Relaxed structures: P63/mcm Sc5Si3(10-10) on Imma NiFe2O4(100) [spinel (110)]

1 cell of Sc5Si3(10-10) on 1 of NiFe2O4(100), with [0001] along [010]; the film is strained by +4.5% and +0.7% in the plane and −1.0% along its normal. The learned potential PET-MAD placed the film on the substrate, for up to three pairs of terminations. DFT then relaxed up to 6 Å on each side of the interface, with the rest of the substrate held and the rest of the film rigid, and the same atoms of each slab alone.

The interface (32 Fe, 16 Ni, 64 O, 20 Sc and 12 Si atoms), relaxed in r2SCAN+rVV10:
144
Lattice="5.8651 0 0 0 8.24 0 0 0 50.4" pbc="T T F"
O 1.465 0.147 6.994
O 1.466 3.674 7.092
Fe 1.467 1.888 7.24
Ni 0.124 4.22 8.507
Ni 2.807 4.217 8.508
Fe 1.465 7.283 8.482
O 0.019 2.108 8.589
O 2.912 2.106 8.587
O 2.942 6.171 8.586
O 5.851 6.173 8.586
Fe 4.398 1.181 8.935
O 4.397 4.178 9.814
Fe 4.396 6.181 9.821
O 1.465 3.995 9.986
O 1.466 0.167 10.056
Fe 1.463 2.086 10.095
O 4.398 8.116 10.116
Fe 4.398 3.228 11.44
O 0.056 2.063 11.485
O 2.875 2.063 11.484
Fe 1.466 5.121 11.476
O 3.042 6.158 11.475
O 5.754 6.158 11.476
Ni 0.018 8.196 11.496
Ni 2.915 8.197 11.496
O 1.466 0.069 12.883
Fe 1.466 2.06 12.941
Fe 4.399 6.18 12.941
O 4.399 8.171 12.883
O 1.466 4.051 12.999
O 4.399 4.189 12.999
Fe 4.399 1.01 14.407
O 0.079 2.079 14.407
O 2.854 2.079 14.407
Ni 0 4.12 14.407
Ni 2.933 4.12 14.407
O 3.011 6.16 14.407
O 5.787 6.16 14.407
Fe 1.466 7.23 14.407
O 1.466 4.051 15.815
O 4.399 4.189 15.815
O 1.466 0.069 15.931
Fe 1.466 2.06 15.873
Fe 4.399 6.18 15.873
O 4.399 8.171 15.931
Ni 0 0 17.339
Ni 2.933 0 17.339
O 0.079 2.041 17.339
O 2.854 2.041 17.339
Fe 4.399 3.11 17.339
Fe 1.466 5.13 17.339
O 3.011 6.2 17.339
O 5.787 6.2 17.339
O 1.466 0.069 18.747
O 4.399 8.171 18.747
Fe 1.466 2.06 18.805
Fe 4.399 6.18 18.805
O 1.466 4.051 18.863
O 4.399 4.189 18.863
Fe 4.399 1.01 20.271
O 0.079 2.079 20.271
O 2.854 2.079 20.271
Ni 0 4.12 20.271
Ni 2.933 4.12 20.271
O 3.011 6.16 20.271
O 5.787 6.16 20.271
Fe 1.466 7.23 20.271
Fe 1.466 2.06 21.737
O 1.466 4.051 21.679
O 4.399 4.189 21.679
Fe 4.399 6.18 21.737
O 1.466 0.069 21.795
O 4.399 8.171 21.795
Ni 0 0 23.203
Ni 2.933 0 23.203
O 0.079 2.041 23.203
O 2.854 2.041 23.203
Fe 4.399 3.11 23.203
Fe 1.466 5.13 23.203
O 3.011 6.2 23.203
O 5.787 6.2 23.203
O 1.466 0.069 24.611
O 4.399 8.171 24.611
Fe 1.466 2.06 24.669
O 1.466 4.051 24.727
O 4.399 4.189 24.727
Fe 4.399 6.18 24.669
Fe 4.399 1.019 26.124
Ni 0.016 4.112 26.12
Ni 2.917 4.112 26.121
O 2.961 6.155 26.061
O 5.837 6.154 26.06
Fe 1.466 7.248 26.136
O 0.088 2.072 26.183
O 2.845 2.072 26.183
Fe 4.4 6.2 27.444
O 4.4 4.225 27.505
O 1.466 3.981 27.602
O 1.468 0.07 27.709
Fe 1.466 2.032 27.704
O 4.399 8.182 27.682
Fe 4.398 3.064 28.907
O 0.04 6.222 28.906
O 2.897 6.221 28.909
Fe 1.467 5.073 29.099
Ni 2.95 8.213 29.074
Ni 5.85 8.214 29.073
O 0.043 1.962 29.162
O 2.889 1.96 29.162
Fe 4.402 6.142 29.992
O 1.464 0.351 30.684
O 4.397 3.226 30.904
Sc 0.035 1.859 31.279
Sc 2.892 1.86 31.279
Si 1.463 4.375 31.491
Si 4.396 7.742 31.542
Sc 1.463 7.139 32.059
Sc 4.396 4.728 32.254
Si 1.463 0.89 34.005
Sc 1.464 3.724 34.001
Si 4.394 2.74 34.098
Sc 4.394 8.195 34.052
Sc 4.395 4.934 35.703
Sc 1.461 6.949 35.666
Sc 2.925 1.813 36.294
Sc 5.864 1.814 36.293
Si 1.465 4.322 36.68
Si 4.394 7.553 36.675
Si 1.46 0.202 38.097
Si 4.396 3.433 38.102
Sc 2.928 5.94 38.515
Sc 5.862 5.936 38.517
Sc 4.394 0.841 39.104
Sc 1.463 2.796 39.105
Si 1.46 4.97 40.742
Si 4.393 6.904 40.74
Sc 1.461 8.029 40.75
Sc 4.396 3.85 40.752
Sc 4.382 0.862 42.521
Sc 1.454 2.767 42.522
Sc 2.929 5.939 42.907
Sc 5.858 5.941 42.904
Si 1.472 0.051 43.379
Si 4.399 3.585 43.379

The strained slab of P63/mcm Sc5Si3(10-10) alone (20 Sc and 12 Si atoms), relaxed in r2SCAN+rVV10:
32
Lattice="5.8651 0 0 0 8.24 0 0 0 25.6" pbc="T T F"
Si 1.473 4.067 6.807
Si 4.406 7.664 6.806
Sc 0 1.748 7.319
Sc 2.933 1.743 7.317
Sc 4.39 4.923 7.66
Sc 1.457 6.807 7.66
Si 1.465 0.776 9.438
Si 4.396 2.715 9.439
Sc 1.465 3.874 9.433
Sc 4.397 7.857 9.431
Sc 4.398 4.89 11.066
Sc 1.466 6.84 11.065
Sc 2.932 1.745 11.645
Sc 5.864 1.746 11.643
Si 1.468 4.25 12.094
Si 4.397 7.48 12.088
Si 1.463 0.13 13.51
Si 4.399 3.36 13.516
Sc 0 5.863 13.93
Sc 2.931 5.867 13.928
Sc 4.397 0.768 14.517
Sc 1.466 2.723 14.518
Sc 4.399 3.777 16.165
Si 1.463 4.897 16.156
Si 4.396 6.831 16.154
Sc 1.464 7.956 16.163
Sc 4.385 0.789 17.934
Sc 1.458 2.694 17.936
Sc 2.932 5.866 18.32
Sc 5.861 5.869 18.317
Si 4.402 3.513 18.792
Si 1.475 8.218 18.792

The strained slab of P63/mcm Sc5Si3(10-10) alone (20 Sc and 12 Si atoms), relaxed in r2SCAN+rVV10:
32
Lattice="5.8651 0 0 0 8.24 0 0 0 25.6" pbc="T T F"
Sc 2.72 2.452 6.947
Sc 5.652 4.596 6.947
Sc 1.255 7.642 7.46
Sc 4.188 7.645 7.462
Si 5.656 1.939 7.578
Si 2.723 5.108 7.577
Si 2.719 1.005 9.252
Si 5.653 6.041 9.253
Sc 1.255 3.525 9.598
Sc 4.188 3.522 9.597
Sc 5.654 0.398 10.217
Sc 2.721 6.65 10.217
Sc 2.722 1.44 11.872
Si 5.652 2.613 11.872
Si 2.723 4.433 11.872
Sc 5.653 5.608 11.873
Sc 5.653 0.394 13.514
Sc 2.721 6.651 13.514
Sc 1.257 3.521 14.118
Sc 4.188 3.526 14.12
Si 2.723 1.026 14.497
Si 5.656 6.021 14.5
Si 5.655 1.94 16.044
Si 2.724 5.108 16.051
Sc 1.254 7.644 16.324
Sc 4.188 7.642 16.324
Sc 2.722 2.508 16.903
Sc 5.657 4.541 16.901
Si 2.721 0.471 18.497
Si 5.648 6.574 18.502
Sc 5.655 1.014 18.63
Sc 2.715 6.038 18.635

The strained slab of P63/mcm Sc5Si3(10-10) alone (20 Sc and 12 Si atoms), relaxed in r2SCAN+rVV10:
32
Lattice="5.8651 0 0 0 8.24 0 0 0 25.6" pbc="T T F"
Sc 3.649 0.917 6.915
Sc 0.713 4.075 6.916
Si 0.714 1.437 7.076
Si 3.648 3.555 7.076
Sc 3.648 5.574 8.721
Sc 0.715 7.658 8.721
Sc 2.181 2.496 9.272
Sc 5.114 2.496 9.274
Si 0.715 5.036 9.493
Si 3.647 8.195 9.493
Si 0.715 0.888 11.096
Si 3.647 4.103 11.096
Sc 2.181 6.616 11.478
Sc 5.114 6.616 11.476
Sc 3.645 1.505 12.084
Sc 0.717 3.485 12.083
Sc 0.714 0.461 13.726
Sc 3.648 4.533 13.725
Si 0.713 5.706 13.725
Si 3.65 7.526 13.725
Sc 3.644 1.483 15.372
Sc 0.715 3.51 15.37
Sc 2.181 6.617 15.985
Sc 5.113 6.617 15.984
Si 3.647 4.101 16.35
Si 0.716 0.895 16.351
Si 0.716 5.02 17.998
Si 3.651 8.21 18.006
Sc 2.181 2.499 18.117
Sc 5.114 2.493 18.112
Sc 3.648 5.537 18.633
Sc 0.715 7.699 18.631
